Relaxed structures: amorphous Ti69Bi15La5Te11 oxide

A learned potential made each cell by melting and quenching, and DFT then relaxed it at 0 K.

A cell of the glass, with its volume free (Bi5LaO65Te4Ti24), relaxed in r2SCAN+rVV10:
99
Lattice="10.9723 0 0 0 10.9723 0 0 0 10.9723" pbc="T T T"
Bi 7.129 4.915 0.014
O 3.953 3.818 0.06
Bi 9.867 7.375 0.647
O 8.055 2.685 0.795
O 10.953 1.295 0.922
O 7.229 9.666 1.01
Ti 0.747 10.357 0.961
O 2.047 9.104 1.131
Ti 2.652 7.399 1.2
O 10.214 9.415 1.272
O 0.891 6.633 1.398
O 4.676 10.704 1.44
Ti 0.788 4.755 1.744
O 2.215 0.8 1.784
O 5.479 5.241 1.797
Ti 4.012 4.094 1.87
O 10.393 3.623 2.005
O 4.398 7.984 1.975
O 4.526 2.302 2.123
Ti 5.79 9.229 2.061
O 8.33 5.227 2.207
O 2.172 3.744 2.428
O 3.175 6.001 2.495
Te 3.791 0.692 2.772
Te 0.242 1.714 2.786
Ti 8.555 3.344 2.823
O 6.704 7.559 2.756
O 0.268 10.73 2.979
O 9.294 1.556 3.06
Ti 5.077 6.527 3.138
O 9.378 7.725 3.093
Bi 9.193 9.927 3.318
O 6.829 3.056 3.427
Ti 8.089 6.489 3.51
O 0.648 5.388 3.648
O 5.915 10.008 3.697
O 4.253 4.425 3.976
Ti 2.276 5.03 4.218
O 6.493 5.698 4.34
O 9.154 3.913 4.451
Ti 5.905 3.911 4.695
O 4.768 7.715 4.752
O 2.473 6.599 5.183
O 10.06 10.189 5.311
O 8.863 6.462 5.391
Ti 5.507 9.441 5.432
O 10.734 2.137 5.678
O 7.364 8.681 5.694
O 4.072 10.53 5.707
O 5.292 2.526 5.831
O 1.666 4.204 5.821
Ti 8.98 3.29 6.155
O 2.804 1.716 6.257
Ti 3.969 6.866 6.319
O 7.23 3.977 6.353
La 0.251 6.371 6.371
O 6.32 0.057 6.463
Ti 10.137 0.493 6.493
O 4.822 5.268 6.542
Ti 1.325 2.594 6.643
Ti 4.494 1.099 6.69
O 8.526 1.524 6.691
Te 7.752 7.192 6.748
O 4.94 8.331 7.152
O 9.883 4.291 7.366
Ti 5.727 4.005 7.544
O 0.699 0.749 7.607
O 9.341 7.697 7.612
O 0.711 8.476 7.628
O 2.828 6.727 7.761
Ti 7.474 0.155 7.871
O 9.266 10.515 7.972
O 4.582 2.745 8.31
O 1.187 3.121 8.437
O 4.695 0.251 8.473
O 0.645 5.779 8.648
O 6.859 9.538 8.619
Ti 4.711 9.379 8.719
Ti 10.278 9.061 8.79
O 6.322 4.876 8.913
Ti 1.87 7.824 8.961
O 2.915 9.253 9.03
Ti 10.555 4.378 9.255
Ti 0.847 1.295 9.363
O 7.385 1.353 9.358
Bi 2.642 4.75 9.409
O 10.034 2.316 9.639
O 2.487 1.364 9.997
O 8.942 8.813 10.015
O 0.231 10.613 10.005
O 9.222 5.086 10.15
O 0.338 8.038 10.056
Bi 4.552 1.695 10.223
Ti 7.097 8.726 10.387
O 5.203 8.831 10.352
O 2.84 6.775 10.477
Te 8.814 1.321 10.749
O 0.966 4.347 10.797
O 7.23 7.023 10.865

A cell of the glass, with its volume free (Bi6La2O66Te3Ti24), relaxed in r2SCAN+rVV10:
101
Lattice="10.8485 0 0 0 10.8485 0 0 0 10.8485" pbc="T T T"
O 5.407 9.01 0.148
La 7.096 4.637 0.216
O 9.421 4.649 0.202
O 2.622 6.253 0.153
Bi 2.839 8.661 0.295
Ti 1.984 4.572 0.443
O 7.083 0.117 0.484
O 2.672 2.668 0.7
O 5.305 6.295 0.678
O 7.782 7.949 0.706
Ti 8.679 1.074 1.046
O 10.342 2.042 1.018
O 3.364 10.597 1.178
Ti 5.23 10.782 1.313
Bi 10.218 8.317 1.366
Ti 6.189 7.96 1.495
O 8.008 2.742 1.573
Ti 9.891 3.708 1.689
O 0.549 4.906 1.724
O 9.711 10.365 1.656
Bi 1.431 0.64 1.893
O 5.314 4.183 1.973
O 3.766 7.649 2.138
O 5.293 1.449 2.247
O 1.422 9.032 2.221
O 2.862 4.914 2.466
Ti 4.456 5.901 2.62
O 6.103 9.467 2.628
O 8.581 4.529 2.965
O 8.316 0.962 3.128
O 6.279 6.855 3.066
Te 4.63 2.976 3.302
O 0.161 3.118 3.382
O 9.531 8.516 3.532
Ti 1.221 4.846 3.591
Ti 2.509 8.286 3.633
O 3.85 9.792 3.561
O 2.511 1.2 3.727
Ti 7.963 2.777 3.657
Ti 9.461 10.44 3.725
O 0.121 0.511 3.945
O 1.515 6.732 3.876
O 6.28 2.885 4.239
O 4.739 4.922 4.239
Bi 8.278 6.503 4.207
Ti 5.34 8.74 4.346
O 4.093 7.336 4.537
Ti 1.008 2.16 4.767
O 2.066 3.777 4.851
O 10.464 5.32 4.896
Ti 3.354 10.828 5.023
O 7.156 8.371 5.181
O 2.135 9.203 5.241
O 8.681 3.013 5.281
O 8.896 10.535 5.502
O 4.485 1.41 5.577
Ti 4.219 5.685 5.846
O 4.894 9.744 5.753
Bi 0.474 7.137 6.062
O 1.981 0.923 6.209
O 0.145 2.777 6.286
Ti 9.512 4.301 6.327
O 8.079 5.576 6.332
O 2.568 6.139 6.587
O 5.53 6.531 6.638
Te 7.915 9.378 6.632
O 4.258 4.026 6.78
O 9.36 8.235 7.03
Ti 4.824 2.316 7.077
O 10.805 5.503 7.463
Te 3.186 8.363 7.529
La 1.865 3.956 7.696
O 6.42 2.031 7.857
Ti 6.954 6.241 7.9
O 0.275 10.338 7.886
Ti 1.772 0.502 7.958
Bi 9.643 1.579 8.074
O 9.354 3.676 8.1
O 1.399 7.971 8.051
O 3.477 1.967 8.384
O 6.938 7.953 8.534
O 3.045 10.034 8.471
O 0.836 1.868 8.784
O 6.58 10.491 8.818
O 5.746 5.395 9.026
Ti 10.62 8.875 9.033
O 8.211 5.682 9.108
O 3.915 7.507 9.071
Ti 10.037 5.385 9.325
Ti 6.588 1.305 9.614
O 8.982 9.52 9.603
O 10.393 7.097 9.712
O 3.448 4.287 9.767
O 0.843 4.486 9.866
Ti 7.172 9.198 9.906
O 8.422 1.676 9.978
Ti 4.27 5.952 9.976
Ti 3.965 2.4 10.243
O 5.736 2.961 10.268
O 4.831 0.77 10.383
O 0.668 9.4 10.518

A cell of the glass, with its volume free (Bi4La2O63Te4Ti23), relaxed in r2SCAN+rVV10:
96
Lattice="10.7741 0 0 0 10.7741 0 0 0 10.7741" pbc="T T T"
O 0.937 2.468 0.282
O 7.366 6.428 0.34
Te 9.956 3.13 0.435
Ti 5.762 9.727 0.435
Ti 5.53 1.989 0.453
O 1.706 8.783 0.681
O 4.483 8.576 1.03
O 7.358 9.136 0.963
O 7.091 2.608 1.141
O 10.237 10.343 1.057
Bi 1.908 0.726 1.191
O 10.552 4.848 1.236
Ti 0.069 8.5 1.39
O 4.957 3.763 1.476
O 3.204 6.159 1.489
O 5.234 0.462 1.683
Ti 7.635 7.492 1.856
Ti 2.966 7.981 1.941
O 9.412 7.05 2.385
Ti 6.631 3.609 2.639
O 3.081 1.865 2.681
O 6.211 6.835 2.745
O 1.113 7.56 2.688
O 2.947 10.002 2.786
Te 9.116 0.08 2.898
O 10.406 1.488 2.927
O 8.23 4.493 2.889
Ti 9.9 5.131 2.961
Bi 3.304 4.137 3.07
O 10.332 9.416 3.228
Ti 4.166 0.4 3.26
O 7.525 8.803 3.493
O 6.689 2.078 3.639
O 3.878 7.723 3.663
O 0.138 3.751 3.884
O 5.375 4.464 3.9
Ti 6.003 8.147 4.065
O 2.095 5.768 4.206
Ti 10.704 7.793 4.25
O 5.173 9.884 4.347
O 10.311 6.026 4.641
O 9.166 0.477 4.817
Ti 10.392 2.108 4.894
O 4.06 1.16 5.13
Ti 2.969 7.152 5.114
O 1.353 8.302 5.209
O 1.108 1.28 5.422
O 2.524 3.509 5.359
Ti 1.13 4.722 5.447
Te 7.068 1.621 5.507
O 8.566 2.797 5.512
Ti 5.863 5.128 5.646
O 6.552 7.282 5.64
O 9.498 8.339 5.711
O 7.831 5.269 5.786
O 4.309 6.03 5.755
O 6.066 3.203 6.022
Ti 4.312 10.196 6.085
O 3.744 8.483 6.298
Ti 2.79 1.895 6.37
O 10.72 3.626 6.394
Ti 8.437 7.025 6.422
O 1.829 5.929 6.795
La 0.432 9.969 6.756
Ti 8.967 4.237 6.884
O 2.814 0.07 6.987
O 5.821 9.973 7.058
O 9.981 1.334 7.227
O 9.682 5.907 7.318
O 4.129 2.553 7.6
O 5.669 5.084 7.604
O 6.864 1.523 7.718
La 5.263 7.53 7.826
Ti 6.058 3.309 8.02
O 7.72 7.364 8.084
O 1.743 2.266 8.154
O 7.86 3.873 8.238
O 0.928 8.167 8.159
Te 1.53 6.494 8.603
Ti 6.793 10.603 8.557
Ti 10.712 1.87 8.681
O 8.469 9.952 8.65
O 3.314 6.917 9.05
O 0.467 10.749 9.116
Ti 3.211 2.717 9.251
O 10.213 3.686 9.399
O 5.787 9.165 9.453
O 5.315 3.173 9.72
Bi 8.91 6.42 9.666
O 2.933 4.35 9.912
O 9.359 1.315 10.042
Ti 9.743 10.271 9.98
O 6.309 0.651 10.192
O 9.861 8.206 10.55
O 3.535 1.493 10.6
Bi 4.526 5.495 10.752

A cell of the glass, with its volume free (Bi6La2O66Te4Ti23), relaxed in r2SCAN+rVV10:
101
Lattice="10.9904 0 0 0 10.9904 0 0 0 10.9904" pbc="T T T"
O 2.32 10.77 0.148
O 9.176 6.01 0.248
O 6.718 6.95 0.212
O 3.924 8.121 0.28
O 8.886 3.246 0.504
O 10.907 0.029 0.624
O 5.76 1.852 0.595
Bi 2.514 4.528 0.705
O 4.505 5.386 0.825
O 0.551 5.858 0.955
O 1.371 8.535 1.033
Ti 1.398 1.267 1.155
Ti 8.446 7.78 1.167
O 8.188 0.786 1.315
Ti 3.15 9.352 1.286
O 6.9 4.326 1.386
Ti 7.306 2.378 1.477
O 4.704 10.536 1.541
Ti 5.993 5.941 1.572
O 3.083 2.088 1.718
Ti 8.881 4.768 1.665
O 7.531 9.157 1.862
O 10.041 8.069 2.005
Ti 4.664 1.299 2.05
Ti 0.774 7.229 2.204
O 0.24 1.942 2.51
O 7.958 6.313 2.489
O 2.369 6.141 2.577
La 9.803 10.574 2.729
O 10.248 4.678 2.832
O 1.621 10.671 2.837
O 5.497 7.134 2.948
O 3.434 8.67 3.011
O 6.185 1.865 3.074
O 8.392 3.081 3.135
La 5.828 9.474 3.517
Ti 3.773 6.731 3.572
Ti 10.362 2.979 3.673
O 4.094 0.463 3.961
O 4.666 5.008 3.998
O 0.644 7.54 4.076
O 7.699 10.83 4.172
Ti 7.732 1.737 4.398
O 9.589 1.462 4.546
O 7.658 8.164 4.484
Te 2.548 10.482 4.45
Te 7.535 6.332 4.68
O 2.74 3.408 4.932
O 9.934 9.534 4.863
O 0.21 3.468 5.257
O 3.733 7.283 5.265
O 1.579 0.877 5.437
Te 4.505 3.721 5.37
O 9.302 6.327 5.358
Ti 10.633 7.869 5.512
Ti 8.114 9.777 5.795
O 7.159 2.463 5.89
O 6.269 9.69 5.964
Ti 1.62 2.595 6.318
O 6.376 6.665 6.319
O 0.991 8.97 6.56
O 8.367 0.29 6.83
O 4.193 4.977 6.827
Ti 4.658 6.934 6.813
Bi 10.719 0.041 6.879
Bi 10.222 4.623 7.037
O 0.178 6.65 6.989
O 9.272 8.695 7.008
O 3.386 2.317 7.246
O 1.497 4.303 7.383
O 4.366 8.715 7.419
O 0.348 2.044 7.565
O 5.578 0.749 7.729
Ti 7.405 1.856 7.791
O 2.778 6.869 7.789
Ti 5.737 9.916 7.753
Ti 1.225 7.862 7.951
O 8.658 3.094 8.096
Ti 2.773 5.035 8.362
O 5.94 3.056 8.481
O 7.246 9.243 8.543
O 8.283 6.547 8.582
Ti 8.817 8.224 8.747
Te 4.366 2.065 8.862
O 5.018 6.671 8.861
O 10.97 10.454 9.001
O 10.469 4.511 9.332
O 2.171 8.867 9.316
O 7.908 1.008 9.413
O 10.792 7.706 9.391
Ti 3.957 8.299 9.408
O 3.623 3.816 9.527
Bi 6.668 5.488 9.55
O 4.909 9.816 9.545
Bi 9.981 2.293 9.842
O 1.828 5.685 9.844
Ti 10.826 6.006 10.252
Ti 0.779 9.823 10.478
O 8.763 8.884 10.573
Bi 7.105 10.478 10.777
O 1.091 2.517 10.942

A cell of the glass, with its volume free (Bi5LaO65Te4Ti24), relaxed in r2SCAN+rVV10:
99
Lattice="10.8857 0 0 0 10.8857 0 0 0 10.8857" pbc="T T T"
O 10.362 1.661 0.002
O 3.56 2.21 -0.001
O 4.99 10.326 0.204
O 6.212 3.91 0.316
O 7.489 6.103 0.269
Te 8.398 7.811 0.443
O 9.333 4.409 0.535
Ti 3.352 0.556 0.625
O 2.966 7.964 0.602
O 10.582 10.052 0.826
O 1.234 3.543 0.86
O 7.576 10.791 1.076
O 8.174 2.307 1.276
Ti 10.558 2.988 1.364
Bi 3.222 4.195 1.384
Te 7.64 4.209 1.538
O 6.748 8.328 1.527
O 1.882 0.616 1.834
O 9.424 7.277 1.849
Ti 5.929 10.087 1.912
O 4.716 6.074 1.994
O 1.762 5.907 2.063
O 4.308 0.42 2.273
Te 2.635 7.533 2.433
O 10.314 1.365 2.511
Ti 0.214 10.327 2.522
Ti 8.431 0.681 2.58
O 1.034 8.549 2.609
Ti 5.917 7.048 2.787
O 10.106 3.949 2.938
O 5.172 8.845 3.292
O 9.401 10.137 3.259
O 6.7 0.088 3.366
O 7.338 6.065 3.401
Ti 2.812 0.975 3.464
La 10.54 6.275 3.689
O 2.513 2.739 3.792
O 5.364 3.024 3.888
O 8.069 1.997 4.019
O 1.319 0.117 4.187
Ti 6.246 1.591 4.428
O 5.31 6.747 4.615
O 4.253 0.658 4.678
Bi 10.175 2.523 4.67
O 1.905 6.377 4.811
O 2.82 8.947 4.799
Bi 3.763 3.982 5.08
Ti 4.496 8.463 5.106
O 10.781 8.571 5.066
Ti 7.026 6.138 5.309
O 8.754 7.07 5.261
O 10.302 4.55 5.483
Ti 1.322 9.742 5.644
O 6.889 4.488 5.89
Te 9.082 8.856 5.883
O 6.174 1.293 6.233
O 5.093 9.606 6.416
O 10.657 10.74 6.4
Ti 4.343 0.575 6.479
Ti 2.146 6.7 6.527
O 3.757 2.437 6.559
O 3.943 7.305 6.655
O 6.66 7.338 6.745
O 2.546 10.774 6.743
O 9.04 2.135 6.775
O 0.714 2.633 6.91
Ti 0.37 4.46 7.027
O 2.274 4.83 6.999
O 0.287 6.448 7.054
O 1.56 8.572 7.166
Ti 10.461 1.205 7.561
Bi 7.146 2.983 7.554
O 9.455 8.401 7.634
Ti 5.42 8.032 7.808
O 4.169 0.684 8.486
Ti 0.049 7.607 8.529
Ti 2.267 9.949 8.488
Bi 2.996 2.764 8.618
O 5.009 3.773 8.639
O 10.315 4.451 8.595
O 1.172 0.92 8.692
O 7.34 5.094 8.765
O 6.45 9.241 8.771
O 3.721 8.864 8.89
O 9.528 0.358 9.066
O 1.823 6.826 9.068
O 5.146 6.772 9.184
O 0.547 9.281 9.217
O 6.814 1.032 9.434
Ti 5.569 10.653 9.385
O 8.467 2.966 9.512
Ti 8.977 5.014 9.625
Ti 5.647 5.009 9.733
O 9.763 6.778 9.776
Ti 3.323 7.106 9.921
Ti 0.25 0.072 10.205
Ti 8.436 1.431 10.318
O 2.24 10.523 10.382
O 3.7 5.255 10.451

A cell of the glass, with its volume free (Bi4La2O65Te4Ti24), relaxed in r2SCAN+rVV10:
99
Lattice="10.8293 0 0 0 10.8293 0 0 0 10.8293" pbc="T T T"
O 6.512 5.426 0.099
O 9.595 7.432 0.079
O 5.106 7.528 0.359
Ti 1.626 1.469 0.494
Te 3.15 8.277 0.465
Ti 5.026 1.805 0.604
O 9.885 9.948 0.643
O 6.539 2.794 0.655
O 1.78 10.511 0.662
Ti 9.637 5.613 0.852
O 8.637 4.137 1.113
Bi 2.46 4.704 1.098
O 7.199 9.215 1.139
O 5.572 0.229 1.242
O 3.297 2.184 1.276
O 8.831 1.485 1.518
Ti 8.959 8.545 1.537
O 4.507 5.169 1.798
O 2.114 6.752 1.839
O 8.095 6.753 1.92
Ti 6.38 6.067 1.976
O 1.014 1.898 2.13
Ti 7.851 2.851 2.439
O 10.55 5.436 2.519
O 10.357 8.079 2.732
Ti 6.883 10.496 2.726
O 6.625 4.428 2.917
La 0.442 10.383 2.958
O 8.515 9.71 3.112
Ti 2.669 2.023 3.203
Ti 0.911 6.931 3.158
O 5.558 7.147 3.207
O 7.05 1.38 3.323
O 2.86 0.295 3.448
O 4.635 2.301 3.368
O 2.739 4.048 3.395
Ti 4.736 4.131 3.387
O 9.009 3.305 3.763
O 1.752 8.521 3.796
O 5.72 9.766 3.932
Ti 10.055 4.818 4.334
O 10.484 1.107 4.353
O 0.833 5.91 4.714
Ti 4.885 7.968 4.697
O 8.847 5.825 4.983
Bi 4.706 0.667 5.094
O 4.815 4.566 5.127
O 2.518 2.075 5.244
O 3.378 6.994 5.172
Bi 8.76 8.048 5.29
Ti 2.064 8.436 5.587
Te 9.559 1.958 5.666
O 10.661 3.575 5.75
O 6.244 7.642 5.837
O 3.803 9.332 5.753
La 2.499 4.538 5.869
O 1.429 10.274 5.879
O 0.083 8.256 6.074
O 6.23 2.178 6.158
O 9.029 10.117 6.28
Ti 1.884 1.142 6.735
Te 6.103 3.912 6.77
O 10.714 1.173 7.043
Ti 10.604 9.886 7.041
O 3.583 0.566 7.303
O 4.319 3.708 7.432
O 8.272 7.375 7.357
O 2.447 8.018 7.585
O 1.967 2.718 7.709
Ti 6.418 7.753 7.703
O 5.424 9.287 7.862
Ti 3.572 9.62 7.91
O 2.002 5.19 8.25
O 5.423 6.387 8.367
O 10.743 6.673 8.413
O 1.47 10.449 8.431
O 6.647 3.603 8.668
Ti 1.663 6.875 8.817
O 10.058 9.208 8.772
Bi 0.215 3.848 8.921
Ti 3.473 2.993 8.963
Ti 9.14 7.197 9.076
O 7.333 8.205 9.437
O 8.715 5.42 9.605
O 4.384 1.597 9.728
O 3.64 9.313 9.717
O 8.964 2.648 9.8
O 7.665 0.128 9.894
Ti 0.525 9.919 9.93
O 1.845 2.97 10.119
O 4.113 4.266 10.117
Ti 4.997 5.94 10.091
O 0.1 1.042 10.189
Ti 7.612 3.903 10.153
O 3.069 6.588 10.258
O 1.347 8.237 10.305
Te 6.361 9.647 10.299
Ti 9.106 1.004 10.684
O 0.318 5.099 10.733
